Relaxed structures: P-6m2 MoP(10-10) on C2/m MgV2O6(001)

8 cells of MoP(10-10) on 5 of MgV2O6(001), with [1-216] along [1-30]; the film is strained by +0.6% and −3.0% in the plane and +1.1% along its normal. The learned potential PET-MAD placed the film on the substrate, for up to three pairs of terminations. DFT then relaxed up to 6 Å on each side of the interface, with the rest of the substrate held and the rest of the film rigid, and the same atoms of each slab alone.

The interface (15 Mg, 40 Mo, 90 O, 40 P and 30 V atoms), relaxed in r2SCAN+rVV10:
215
Lattice="5.2032 4.6212 0 -6.9376 9.2424 0 0 0 46.08" pbc="T T F"
O -3.468 5.671 6.954
O 0.001 5.671 6.954
O 3.47 5.671 6.954
O -5.202 10.292 6.954
O -1.733 10.292 6.954
V 0.003 1.285 7.601
V -1.731 5.907 7.601
V 1.738 5.907 7.601
V -3.466 10.528 7.601
V 0.003 10.528 7.601
O 0.004 2.837 8.079
O -5.199 7.458 8.079
O -1.73 7.458 8.079
O 1.739 7.458 8.079
O -3.464 12.079 8.079
O 0.003 0.369 9.001
O -1.731 4.99 9.001
O 1.738 4.99 9.001
O -3.466 9.611 9.001
O 0.003 9.611 9.001
Mg -0.003 3.938 9.764
Mg 3.466 3.938 9.764
Mg -5.207 8.56 9.764
Mg -1.738 8.56 9.764
Mg 1.731 8.56 9.764
O -1.733 2.803 10.468
O 1.736 2.803 10.468
O -3.468 7.424 10.468
O 0.001 7.424 10.468
O -1.733 12.045 10.468
O -3.467 4.976 11.506
O 0.001 4.976 11.506
O 3.47 4.976 11.506
O -5.202 9.597 11.506
O -1.733 9.597 11.506
V 1.736 1.974 11.912
V -3.467 6.595 11.912
V 0.002 6.595 11.912
V 3.47 6.595 11.912
V -1.733 11.216 11.912
O 0 2.224 12.457
O -1.734 6.846 12.457
O 1.734 6.846 12.457
O -3.469 11.467 12.457
O 0 11.467 12.457
O -1.734 3.664 13.206
O 1.734 3.664 13.206
O -3.469 8.285 13.206
O 0 8.285 13.206
O -1.734 12.906 13.206
V 0 3.927 13.74
V 3.469 3.927 13.74
V -5.203 8.548 13.74
V -1.734 8.548 13.74
V 1.734 8.548 13.74
O -3.469 5.557 14.136
O 0 5.557 14.136
O 3.469 5.557 14.136
O -5.203 10.178 14.136
O -1.734 10.178 14.136
O 0 3.097 15.197
O 3.469 3.097 15.197
O -5.203 7.718 15.197
O -1.734 7.718 15.197
O 1.734 7.718 15.197
Mg 1.734 1.963 15.87
Mg -3.469 6.584 15.87
Mg 0 6.584 15.87
Mg 3.469 6.584 15.87
Mg -1.734 11.205 15.87
O 0 0.829 16.544
O -1.734 5.45 16.544
O 1.734 5.45 16.544
O -3.469 10.071 16.544
O 0 10.071 16.544
O -1.734 2.989 17.605
O 1.734 2.989 17.605
O -3.469 7.611 17.605
O 0 7.611 17.605
O -1.734 12.232 17.605
V -1.734 4.62 18.001
V 1.734 4.62 18.001
V 5.203 4.62 18.001
V -3.469 9.241 18.001
V 0 9.241 18.001
O -3.469 4.883 18.535
O 0 4.883 18.535
O 3.469 4.883 18.535
O -5.203 9.504 18.535
O -1.734 9.504 18.535
O 0 1.701 19.284
O -1.734 6.322 19.284
O 1.734 6.322 19.284
O -3.469 10.943 19.284
O 0 10.943 19.284
V 1.742 1.981 19.803
V -3.462 6.6 19.81
V -0.005 6.57 19.814
V -1.728 11.213 19.824
V 3.459 6.524 19.873
O 1.736 3.597 20.223
O -3.459 8.223 20.202
O -0.013 8.203 20.179
O -1.745 3.519 20.263
O -1.743 12.822 20.277
O -0.046 5.74 21.249
O 3.491 5.652 21.311
O -3.46 5.773 21.255
O -5.144 10.435 21.279
O -1.747 10.371 21.266
Mg -0.044 9.181 21.904
Mg -6.761 9.359 21.949
Mg 1.629 4.486 22.031
Mg -1.825 4.633 21.959
Mg -3.417 9.251 21.971
O 1.635 8.11 22.586
O -5.112 8.169 22.565
O -0.18 3.499 22.665
O -1.766 8.114 22.651
O 2.973 3.513 23.329
O 0.063 10.285 23.54
O 1.352 5.649 23.597
O 0.05 1.059 23.729
O -1.733 5.667 23.709
O -3.315 10.226 23.789
V -5.084 7.23 23.959
V 1.485 7.209 23.999
V -0.388 2.611 24.068
V -1.769 7.25 24.098
V -3.203 11.735 24.395
O -2.016 2.723 24.646
O -1.536 12.2 24.625
O -3.486 7.505 24.664
O -0.082 7.672 24.678
O 0.511 3.381 25.449
P -3.643 11.553 26.886
P 0.338 3.446 27.035
P -2.757 4.622 27.017
P 4.404 5.199 26.994
P 1.38 6.333 26.999
P -1.68 7.493 27.014
P -4.717 8.665 27.025
P -0.579 10.377 27.016
Mo -0.688 5.485 28.042
Mo -2.654 9.521 28.029
Mo 1.263 1.412 28.062
Mo -1.768 2.588 28.068
Mo 2.385 4.339 28.058
Mo -3.742 6.624 28.085
Mo 0.412 8.37 28.07
Mo -1.566 12.416 28.067
P 1.81 2.879 29.902
P -1.226 4.036 29.91
P 2.895 5.776 29.922
P -0.146 6.918 29.908
P -3.183 8.087 29.908
P -6.223 9.225 29.92
P 0.932 9.805 29.92
P -2.103 10.962 29.901
Mo -0.249 2.012 30.846
Mo 3.863 3.744 30.849
Mo 0.835 4.9 30.844
Mo -2.213 6.058 30.846
Mo -5.244 7.21 30.849
Mo -1.121 8.941 30.848
Mo -4.161 10.101 30.846
Mo 1.913 7.791 30.854
P 0.287 3.456 32.729
P -2.748 4.611 32.729
P 4.407 5.189 32.729
P 1.371 6.344 32.729
P -1.664 7.499 32.729
P -4.699 8.655 32.729
P -0.58 10.387 32.729
P -3.615 11.543 32.729
Mo 1.263 1.435 33.675
Mo -1.773 2.591 33.675
Mo 2.347 4.324 33.675
Mo -0.689 5.479 33.675
Mo -3.724 6.634 33.675
Mo 0.395 8.367 33.675
Mo -2.64 9.523 33.675
Mo -1.556 12.411 33.675
P 1.806 2.88 35.554
P -1.229 4.035 35.554
P 2.89 5.768 35.554
P -0.145 6.923 35.554
P -3.18 8.078 35.554
P -6.215 9.234 35.554
P 0.939 9.811 35.554
P -2.096 10.967 35.554
Mo -0.252 2.014 36.497
Mo 3.867 3.747 36.497
Mo 0.832 4.903 36.497
Mo -2.203 6.058 36.497
Mo -5.238 7.213 36.497
Mo 1.916 7.791 36.497
Mo -1.119 8.946 36.497
Mo -4.154 10.101 36.497
P 0.291 3.458 38.407
P -2.744 4.614 38.407
P 4.41 5.191 38.407
P 1.375 6.346 38.407
P -1.66 7.502 38.407
P -4.695 8.657 38.407
P -0.576 10.39 38.407
P -3.611 11.545 38.407
Mo 1.268 1.437 39.142
Mo -1.768 2.593 39.142
Mo 2.352 4.326 39.142
Mo -0.684 5.481 39.142
Mo -3.719 6.636 39.142
Mo 0.4 8.369 39.142
Mo -2.635 9.524 39.142
Mo -1.551 12.413 39.142

The strained slab of P-6m2 MoP(10-10) alone (40 Mo and 40 P atoms), relaxed in r2SCAN+rVV10:
80
Lattice="5.2032 4.6212 0 -6.9376 9.2424 0 0 0 25.6" pbc="T T F"
P 0.303 3.435 6.708
P -2.733 4.59 6.708
P 4.422 5.168 6.708
P 1.387 6.323 6.708
P -1.649 7.478 6.708
P -4.684 8.633 6.708
P -0.565 10.366 6.708
P -3.6 11.522 6.708
Mo 1.278 1.413 7.759
Mo -1.757 2.568 7.759
Mo 2.362 4.301 7.759
Mo -0.673 5.456 7.759
Mo -3.708 6.612 7.759
Mo 0.411 8.344 7.759
Mo -2.624 9.5 7.759
Mo -1.54 12.388 7.758
P 1.82 2.857 9.602
P -1.215 4.012 9.602
P 2.904 5.745 9.602
P -0.131 6.9 9.602
P -3.166 8.056 9.602
P -6.201 9.211 9.602
P 0.953 9.789 9.602
P -2.082 10.944 9.602
Mo -0.239 1.99 10.537
Mo 3.88 3.723 10.537
Mo 0.845 4.878 10.537
Mo -2.19 6.034 10.537
Mo -5.226 7.189 10.537
Mo 1.929 7.767 10.537
Mo -1.106 8.922 10.537
Mo -4.142 10.077 10.537
P 0.303 3.434 12.419
P -2.732 4.589 12.419
P 4.422 5.167 12.419
P 1.387 6.322 12.419
P -1.648 7.478 12.419
P -4.683 8.633 12.419
P -0.564 10.366 12.419
P -3.599 11.521 12.419
Mo 1.278 1.414 13.364
Mo -1.757 2.569 13.364
Mo 2.362 4.302 13.364
Mo -0.673 5.457 13.364
Mo -3.708 6.613 13.364
Mo 0.411 8.346 13.364
Mo -2.624 9.501 13.364
Mo -1.54 12.389 13.364
P 1.822 2.858 15.244
P -1.213 4.013 15.244
P 2.906 5.746 15.244
P -0.129 6.901 15.244
P -3.164 8.057 15.244
P -6.2 9.212 15.244
P 0.955 9.79 15.244
P -2.08 10.945 15.244
Mo -0.236 1.993 16.187
Mo 3.883 3.726 16.187
Mo 0.848 4.881 16.187
Mo -2.187 6.036 16.187
Mo -5.223 7.191 16.187
Mo 1.932 7.769 16.187
Mo -1.103 8.924 16.187
Mo -4.139 10.08 16.187
P 0.307 3.437 18.096
P -2.728 4.592 18.096
P 4.426 5.17 18.096
P 1.391 6.325 18.096
P -1.645 7.48 18.096
P -4.68 8.635 18.096
P -0.56 10.368 18.096
P -3.596 11.524 18.096
Mo 1.283 1.416 18.832
Mo -1.752 2.571 18.832
Mo 2.367 4.304 18.832
Mo -0.668 5.459 18.832
Mo -3.703 6.614 18.832
Mo 0.416 8.347 18.832
Mo -2.619 9.503 18.832
Mo -1.535 12.391 18.832
